Relaxed structures: amorphous Al32La26Ba21Zr21 oxide

A learned potential made each cell by melting and quenching, and DFT then relaxed it at 0 K.

A cell of the glass, with its volume free (Al13Ba8La11O60Zr8), relaxed in r2SCAN+rVV10:
100
Lattice="11.6288 0 0 0 11.6288 0 0 0 11.6288" pbc="T T T"
Ba 2.021 7.349 0.047
O 5.337 5.973 0.24
O 7.898 4.186 0.426
Ba 7.163 9.626 0.606
La 6.825 1.945 0.656
O 10.279 2.326 0.739
O 9.86 9.435 0.68
Ba 0.399 4.276 1.046
Zr 10.026 7.407 1.256
O 1.885 0.196 1.547
O 5.499 3.83 1.469
O 2.843 3.631 1.565
La 0.331 10.286 1.69
O 4.632 1.264 1.965
Al 5.504 5.686 2.035
Al 8.417 4.53 2.06
O 0.127 7.829 2.061
O 9.858 5.492 2.216
O 2.922 8.422 2.158
O 8.423 8.091 2.34
O 5.238 10.155 2.331
Al 10.204 1.983 2.451
O 5.701 7.459 2.63
O 10.469 0.308 2.772
O 7.041 0.571 2.817
O 8.582 2.864 2.826
Zr 4.293 3.058 2.891
O 7.178 5.508 2.884
Al 4.46 8.701 2.914
Al 5.317 0.081 3.084
O 11.374 2.933 3.3
O 4.291 5.243 3.333
Al 7.338 7.247 3.349
O 1.346 5.508 3.587
Ba 8.829 10.363 3.708
Al 7.485 1.934 3.9
Ba 1.454 1.163 3.962
La 1.74 7.798 4.135
O 5.998 2.807 4.163
O 0.784 10.029 4.203
Al 2.806 4.942 4.347
O 3.144 3.205 4.614
O 4.094 8.625 4.637
O 4.643 0.222 4.704
Ba 10.839 4.873 4.8
O 7.575 7.816 4.982
O 8.112 1.244 5.335
O 2.931 5.996 5.742
Ba 5.482 6.386 5.767
O 11.552 7.762 6.006
O 9.834 10.304 5.978
Zr 0.256 10.172 6.131
La 5.187 2.07 6.259
O 0.347 0.52 6.377
La 4.328 10.11 6.392
La 9.696 0.994 6.943
O 2.166 9.666 6.947
La 8.007 9.116 7.114
O 0.644 4.211 7.24
O 9.498 3.537 7.264
O 5.749 8.521 7.324
O 6.536 3.761 7.398
O 5.78 0.244 7.625
O 3.893 3.339 7.881
Zr 11.256 7.58 7.93
La 2.479 5.44 7.98
Al 10.836 4.231 8.21
O 11.507 9.603 8.237
Al 8.048 3.667 8.275
O 8.609 11.084 8.261
O 4.865 5.893 8.355
O 10.338 5.866 8.481
Al 5.271 4.2 8.56
Ba 1.627 1.934 8.744
O 1.389 7.404 8.816
O 9.272 8.061 8.763
O 8.112 2.112 9.138
Zr 1.915 9.616 9.135
O 2.735 11.379 9.238
Zr 6.928 0.107 9.302
O 8.043 5.014 9.413
O 10.936 0.648 9.555
La 5.509 7.8 9.597
O 10.996 3.4 9.729
O 6.856 9.758 9.684
Al 9.094 6.496 9.783
O 3.542 8.815 10.121
La 10.074 10.143 10.096
O 5.725 3.927 10.249
Zr 9.802 1.921 10.472
O 2.548 5.044 10.499
O 3.284 2.199 10.796
O 7.588 6.942 10.812
O 0.864 9.749 10.897
O 5.769 0.461 10.963
Al 6.906 5.218 10.975
O 8.47 0.346 11.056
O 10.368 6.695 11.057
Zr 3.863 3.942 11.441
La 3.448 0.043 11.555

A cell of the glass, with its volume free (Al12Ba9La10O60Zr9), relaxed in r2SCAN+rVV10:
100
Lattice="11.5425 0 0 0 11.5425 0 0 0 11.5425" pbc="T T T"
O 1.332 10.323 0.043
O 6.581 8.647 0.243
O 4.297 3.078 0.381
La 2.667 1.511 0.647
Ba 3.864 9.605 0.653
O 0.546 5.538 0.888
O 8.992 6.392 0.883
O 6.776 0.67 1.104
O 7.483 3.982 1.136
Al 0.272 3.825 1.181
O 10.711 0.092 1.272
O 11.304 8.158 1.454
Zr 8.591 11.344 1.626
Zr 0.164 10.09 2.01
O 9.035 9.511 2.108
O 1.499 3.083 2.232
La 5.105 4.27 2.152
O 4.187 0.698 2.327
O 10.546 4.168 2.338
O 3.222 5.572 2.327
Zr 10.685 6.349 2.266
Al 5.922 0.68 2.631
O 1.976 10.883 2.566
Ba 7.234 7.749 2.831
La 8.564 3.222 3.063
O 9.251 1.011 3.248
O 6.364 2.278 3.34
O 6.943 10.977 3.431
O 0.707 6.32 3.62
Zr 2.069 4.639 3.652
O 4.4 9.916 3.658
Al 3.359 11.345 3.653
Ba 3.224 7.776 3.752
Ba 0.26 1.436 3.908
O 5.681 5.857 4.047
O 9.384 6.411 3.951
O 11.16 9.952 3.96
O 3.833 3.665 4.185
La 9.131 10.705 4.848
O 4.96 0.628 4.943
Al 6.271 1.825 5.03
O 2.323 0.273 5.061
O 7.566 9.073 5.204
Zr 5.781 10.132 5.247
O 1.311 3.365 5.267
O 8.499 3.862 5.256
O 2.807 5.858 5.327
Al 9.278 5.408 5.433
Zr 4.732 5.062 5.582
La 0.063 7.682 5.573
O 7.676 1.132 5.803
O 2.063 8.883 5.806
O 5.063 8.408 5.939
O 5.7 3.176 5.992
O 10.889 5.375 6.073
La 3.448 2.136 6.254
Zr 1.781 10.603 6.723
O 11.349 10.672 6.786
Zr 1.179 4.678 6.897
O 8.444 5.866 6.943
O 9.984 8.169 7.226
O 6.171 10.807 7.204
O 3.121 4.228 7.317
O 5.711 5.623 7.285
La 7.078 7.759 7.259
Al 7.559 0.368 7.373
La 7.43 3.746 7.495
O 8.809 10.716 7.533
O 0.978 6.576 7.56
O 2.859 0.472 7.774
Ba 3.398 7.526 7.766
Al 10.217 9.78 7.843
O 0.136 3.717 8.386
O 2.011 9.566 8.506
O 7.85 1.556 8.619
La 10.162 6.069 8.633
O 4.887 2.218 8.718
Al 3.587 1.161 9.227
O 5.53 8.099 9.191
O 10.73 9.844 9.518
O 8.141 7.553 9.631
Ba 4.26 4.594 9.656
O 2.275 2.181 9.857
Al 1.07 3.45 9.853
O 8.517 4.553 9.904
Ba 6.336 10.555 9.872
Ba 10.291 0.898 9.985
O 1.809 5.007 10.128
Zr 1.037 9.073 10.121
O 11.397 7.276 10.304
Al 6.521 7.458 10.482
O 4.049 0.146 10.607
Ba 6.597 2.31 10.808
O 2.392 7.695 10.937
Al 1.235 6.365 11.05
O 6.31 5.854 11.155
O 8.626 10.956 11.155
O 0.144 2.902 11.265
La 9.342 8.626 11.327
Al 7.968 5.212 11.479

A cell of the glass, with its volume free (Al13Ba8La11O60Zr8), relaxed in r2SCAN+rVV10:
100
Lattice="11.5421 0 0 0 11.5421 0 0 0 11.5421" pbc="T T T"
Zr 10.959 2.603 0.158
Al 5.674 3.31 0.214
Zr 2.656 5.212 0.197
O 9.094 3.256 0.323
O 1.91 9.148 0.254
O 5.825 1.545 0.363
O 3.98 3.691 0.501
O 10.612 8.648 0.467
O 0.88 3.8 0.722
O 4.321 10.532 0.677
O 8.021 7.417 0.894
Al 0.718 7.955 0.853
Ba 5.6 8.126 1.024
O 1.758 0.183 1.16
O 6.545 4.477 1.194
Zr 8.461 5.046 1.184
Al 2.729 10.303 1.364
Al 5.382 0.259 1.473
Al 9.589 7.754 1.66
O 10.123 6.102 1.836
O 11.046 1.621 2.095
O 2.536 5.62 2.174
O 6.556 10.76 2.244
Ba 9.129 10.964 2.218
Al 0.905 0.578 2.607
O 4.262 0.894 2.622
O 0.633 7.794 2.599
La 0.378 5.18 2.776
O 9.021 3.657 2.914
O 2.812 9.593 2.959
Ba 4.91 5.234 3.132
O 9.147 8.538 3.165
O 0.217 10.595 3.218
Al 10.099 2.361 3.428
O 7.575 5.854 3.39
O 5.659 7.926 3.492
Al 1.21 9.148 3.584
O 1.849 1.2 3.946
Al 3.537 1.708 3.976
Al 7.871 4.273 4.118
O 9.42 0.967 4.17
Zr 7.513 7.869 4.166
La 4.885 10.214 4.152
O 11.262 3.216 4.417
O 6.498 3.281 4.524
O 3.667 3.404 4.547
O 11.526 5.688 5.102
O 6.899 9.589 5.209
O 4.55 1.01 5.264
O 1.229 8.881 5.34
Ba 0.005 0.109 5.624
O 8.665 4.529 5.644
La 2.261 4.971 5.663
O 3.471 6.733 5.667
Ba 7.832 0.445 6
O 7.895 7.148 6.028
O 9.895 9.73 6.13
Zr 5.314 2.957 6.16
Zr 10.577 4.047 6.162
La 10.801 7.626 6.159
O 4.167 9.585 6.343
O 10.271 2.185 6.884
Zr 2.683 8.185 6.858
Al 7.862 5.627 6.96
O 6.366 4.554 7.051
La 6.244 8.586 7.334
Ba 3.279 0.274 7.354
O 6.035 1.639 7.402
O 3.548 3.614 7.397
O 0.761 4.154 7.373
O 1.124 6.923 7.465
O 9.625 5.405 7.718
Al 9.616 9.883 7.829
O 4.172 7.571 8.222
O 7.938 10.064 8.167
Al 2.033 3.4 8.339
O 10.776 11.146 8.262
O 7.142 6.474 8.486
O 1.992 9.507 8.529
O 1.491 1.765 8.597
Zr 10.8 1.602 8.772
O 10.288 8.518 8.777
La 4.847 5.379 8.914
O 8.874 1.623 9.275
La 0.036 5.736 9.312
La 8.307 3.825 9.441
O 4.177 11.281 9.499
Ba 6.639 0.314 9.673
O 2.29 4.476 9.707
O 10.898 3.45 9.77
O 6.221 8.863 10.017
La 3.843 9.099 10.026
La 0.298 10.028 10.034
O 6.074 3.702 10.085
La 8.3 7.761 10.065
O 11.316 0.837 10.726
O 9.006 5.621 10.747
Ba 2.972 1.556 11.006
O 4.062 6.48 11.039
O 0.978 6.572 11.355

A cell of the glass, with its volume free (Al14Ba9La10O63Zr9), relaxed in r2SCAN+rVV10:
105
Lattice="11.7373 0 0 0 11.7373 0 0 0 11.7373" pbc="T T T"
Ba 7.855 8.285 0.095
Zr 4.284 9.538 0.139
O 10.469 7.846 0.346
O 0.594 5.723 0.523
O 7.752 11.135 0.627
Zr 10.186 5.769 0.685
O 3.081 5.101 0.772
O 10.041 3.791 1.149
O 2.207 7.821 1.058
Ba 0.782 3.217 1.235
Al 5.972 1.781 1.274
O 5.065 3.239 1.494
O 3.066 10.52 1.456
O 10.067 0.66 1.697
O 7.646 1.907 1.788
O 5.669 9.169 1.769
Al 8.398 0.299 1.948
O 5.363 0.427 2.163
O 8.798 6.255 2.152
Ba 0.02 9.529 2.159
O 0.995 0.699 2.359
Zr 1.676 6.236 2.38
Al 6.057 10.637 2.668
O 11.358 5.78 2.9
Zr 4.276 4.418 2.969
O 3.911 6.448 3.004
Al 11.123 0.879 3.086
La 8.747 3.648 3.099
O 2.134 4.448 3.225
La 3.187 0.485 3.274
O 7.741 11.025 3.281
La 3.527 8.735 3.462
Ba 6.635 7.222 3.722
O 1.379 7.731 3.733
O 6.047 4.76 3.93
Zr 10.007 6.825 3.947
O 9.232 8.719 3.896
O 10.823 2.381 3.959
O 3.984 2.682 4.071
O 5.025 10.471 4.07
O 10.477 11.31 4.095
Al 9.024 10.374 4.44
O 2.049 10.412 4.618
O 8.822 5.539 4.893
O 8.084 2.458 4.987
Ba 0.474 4.495 5.307
Ba 6.214 0.436 5.512
O 11.123 7.13 5.573
O 3.702 8.049 5.691
O 3.237 0.881 5.765
Al 3.762 2.549 5.812
O 8.516 10.924 6.021
La 9.885 1.322 6.059
La 7.007 4.326 6.147
La 1.362 8.244 6.143
Al 2.087 11.384 6.066
O 6.654 7.895 6.231
O 5.363 2.704 6.547
O 2.552 3.592 6.52
O 0.497 0.108 6.691
Al 5.014 7.609 6.745
O 11.139 3.036 7.124
O 4.957 5.861 7.141
O 1.839 6.264 7.337
Ba 9.231 7.421 7.32
O 2.431 10.386 7.554
O 8.447 2.53 7.823
Zr 3.381 4.892 7.916
O 5.156 11.384 8.065
O 8.166 5.206 8.153
O 10.898 5.701 8.183
Ba 7.287 9.9 8.243
Al 0.708 10.85 8.153
O 11.67 9.308 8.25
Zr 9.891 3.924 8.419
O 4.648 8.487 8.365
Al 3.934 10.239 8.582
Al 0.751 6.024 8.725
La 6.177 1.947 8.77
La 1.276 2.445 8.817
O 3.834 3.088 8.817
O 0.733 0.283 9.413
O 1.695 4.745 9.463
O 7.642 0.313 9.643
Al 4.974 7.238 9.648
O 3.927 5.821 9.732
O 9.217 8.809 9.687
Al 7.482 5.367 9.8
O 10.943 3.112 9.877
O 6.646 6.923 9.864
O 0.884 7.306 9.933
O 6.513 3.92 10.091
O 3.285 10.38 10.248
Zr 11.079 8.751 10.304
O 8.917 5.538 10.844
O 5.918 10.007 10.772
La 4.181 3.619 11.032
Al 6.719 11.534 11.018
O 2.23 2.155 11.108
O 4.172 7.737 11.133
Ba 9.291 1.822 11.151
Zr 2.352 6.509 11.22
O 5.764 1.288 11.318
O 11.656 10.244 11.423
La 1.695 11.701 11.499

A cell of the glass, with its volume free (Al13Ba8La11O60Zr8), relaxed in r2SCAN+rVV10:
100
Lattice="11.5564 0 0 0 11.5564 0 0 0 11.5564" pbc="T T T"
O 4.017 2.501 0.092
O 3.117 6.442 0.063
Ba 1.443 8.627 0.191
Ba 5.706 4.408 0.25
O 6.505 0.195 0.539
O 10.16 4.805 0.605
O 11.397 1.354 0.721
O 10.173 8.029 0.711
O 8.437 1.73 0.864
Al 9.845 0.625 1.047
O 7.613 8.996 1.018
Zr 0.169 3.392 1.074
O 1.057 5.224 1.505
Al 6.618 10.265 1.53
Al 2.666 5.819 1.62
O 4.985 9.675 1.566
O 3.284 0.419 2.022
Al 7.175 1.254 2.064
Zr 3.672 2.428 2.125
O 3.759 4.551 2.121
O 6.217 5.96 2.268
O 5.798 2.314 2.379
O 1.662 2.666 2.38
O 0.898 9.593 2.481
Ba 8.545 4.928 2.562
O 9.957 0.342 2.808
O 10.499 3.115 2.91
La 0.953 0.279 2.994
O 2.798 6.975 2.954
O 7.059 11.17 2.974
O 7.926 2.139 3.547
La 10.657 8.675 3.659
La 4.237 10.405 3.708
Al 9.639 1.821 3.754
O 10.089 6.461 3.843
La 4.9 5.552 3.919
Ba 0.686 4.615 4.066
O 4.226 2.902 4.321
Al 2.431 7.53 4.547
O 6.036 8.83 4.64
Zr 6.213 2.412 4.678
O 2.568 11.531 4.708
Zr 7.283 10.216 4.925
O 11.554 10.927 5.119
O 5.696 0.427 5.184
O 3.285 8.856 5.213
O 6.514 4.397 5.26
O 0.807 7.651 5.317
O 8.978 9.247 5.339
O 9.864 1.741 5.488
O 2.859 6.128 5.625
O 0.83 2.465 5.663
Al 11.364 0.852 6.144
La 3.043 1.656 6.119
Ba 9.011 6.004 6.078
O 7.145 2.006 6.572
Al 1.365 6.423 6.551
La 1.65 10.015 6.62
O 0.311 5.055 6.699
O 6.904 10.212 6.923
O 1.238 0.515 7.241
Al 0.702 3.395 7.194
Ba 5.003 8.504 7.236
O 4.149 10.981 7.297
O 10.202 0.226 7.432
Zr 5.867 0.443 7.516
Zr 8.991 1.899 7.512
O 4.786 2.336 7.576
O 8.578 3.995 7.763
La 9.179 9.868 7.834
La 6.29 4.26 7.902
O 10.897 2.749 8.001
O 2.2 3.324 8.147
O 1.449 7.121 8.133
O 6.954 6.701 8.215
O 9.804 7.27 8.156
O 7.739 0.383 8.573
O 11.498 9.393 8.719
Al 11.428 7.658 8.817
Al 8.322 7.169 9.208
Zr 3.809 2.389 9.461
O 4.339 4.461 9.542
O 5.433 0.898 9.616
Ba 0.175 0.655 9.666
O 9.308 1.838 9.759
La 9.809 4.018 9.796
O 2.646 0.913 9.927
La 2.07 5.253 9.855
O 8.361 8.8 9.905
O 7.014 3.164 10.011
O 11.504 6.665 10.299
Zr 7.447 1.282 10.43
O 3.71 9.253 10.496
O 0.585 3.632 10.646
O 8.679 6.147 10.569
La 4.096 11.281 11.328
Al 10.195 6.459 11.51
Ba 5.428 7.764 11.528
O 9.597 10.827 11.532
Al 8.997 9.184 11.553

A cell of the glass, with its volume free (Al12Ba9La10O60Zr9), relaxed in r2SCAN+rVV10:
100
Lattice="11.7282 0 0 0 11.7282 0 0 0 11.7282" pbc="T T T"
Al 3.485 6.456 0.034
Al 2.895 9.486 0.176
Al 4.154 1.551 0.35
Al 5.913 8.919 0.484
Ba 6.762 5.718 0.563
O 1.959 5.833 0.611
Ba 9.44 8.931 0.908
O 4.447 9.707 0.902
O 4.856 2.987 1.186
O 8.254 0.793 1.281
Al 1.451 1.419 1.371
O 1.812 8.834 1.38
O 1.582 3.181 1.456
O 4.407 6.244 1.495
O 3.113 0.823 1.576
Zr 6.686 2.051 1.626
Zr 0.638 7.063 1.614
Ba 10.483 3.181 1.665
O 7.738 3.665 1.797
O 6.558 8.151 1.911
O 11.079 5.599 2.193
La 3.051 4.541 2.481
O 0.231 1.057 2.554
O 11.129 8.34 2.794
Ba 3.709 8.443 3.11
O 8.055 6.344 3.191
O 1.789 6.504 3.372
O 6.543 1.723 3.55
Al 6.86 7.565 3.544
Ba 8.783 0.066 3.865
La 6.822 4.261 4.074
La 10.125 6.376 4.119
Ba 4.095 0.836 4.215
Al 0.198 0.867 4.265
Al 11.27 9.215 4.333
O 4.169 4.001 4.486
O 6.934 9.041 4.514
O 5.836 6.558 4.632
O 11.517 10.915 4.559
O 10.549 1.879 4.803
O 8.972 4.294 4.914
O 9.621 8.939 4.868
Al 1.676 6.813 5.132
O 1.657 1.248 5.177
O 3.912 10.181 5.176
O 0.722 8.286 5.254
O 3.364 6.951 5.592
Al 8.184 9.264 5.766
Al 9.763 3.041 5.85
O 0.957 5.46 6.001
Zr 4.389 5.202 6.115
La 5.146 8.583 6.225
O 8.004 10.983 6.197
O 6.21 4.294 6.361
O 10.018 6.411 6.48
Ba 1.731 10.449 6.51
La 1.544 2.86 6.824
O 8.509 2.443 6.931
O 10.912 3.783 7.026
La 7.894 5.773 7.047
O 7.609 8.191 7.027
Al 11.348 5.552 7.151
O 3.413 4.03 7.42
Zr 7.858 0.653 7.661
O 5.324 6.446 7.747
O 5.913 0.988 7.971
O 9.963 0.582 8.129
O 2.857 0.4 8.159
O 2.713 8.098 8.2
O 5.273 9.199 8.575
O 11.689 6.049 8.829
O 0.687 2.203 8.854
Ba 5.383 3.344 8.959
O 8.795 5.123 9.025
O 0.457 10.637 9.043
La 9.987 2.809 9.11
O 7.953 10.834 9.138
Zr 4.291 7.414 9.226
O 10.041 8.69 9.258
Zr 10.175 10.694 9.267
La 4.665 11.36 9.328
La 7.547 8.52 9.41
La 0.892 8.272 9.552
Zr 1.588 0.554 9.803
O 7.995 1.718 9.831
O 4.017 5.578 10.317
Zr 10.14 6.062 10.326
O 3.425 1.745 10.489
Ba 1.626 3.947 10.644
O 2.632 10.649 10.645
O 5.706 7.755 10.857
O 2.989 7.957 10.914
O 10.599 4.25 10.982
Zr 7.823 0.136 11.116
O 8.585 7.053 11.13
O 9.777 11.158 11.134
O 0.755 1.231 11.492
O 11.405 7.361 11.475
O 7.158 9.941 11.508
O 5.799 0.844 11.661
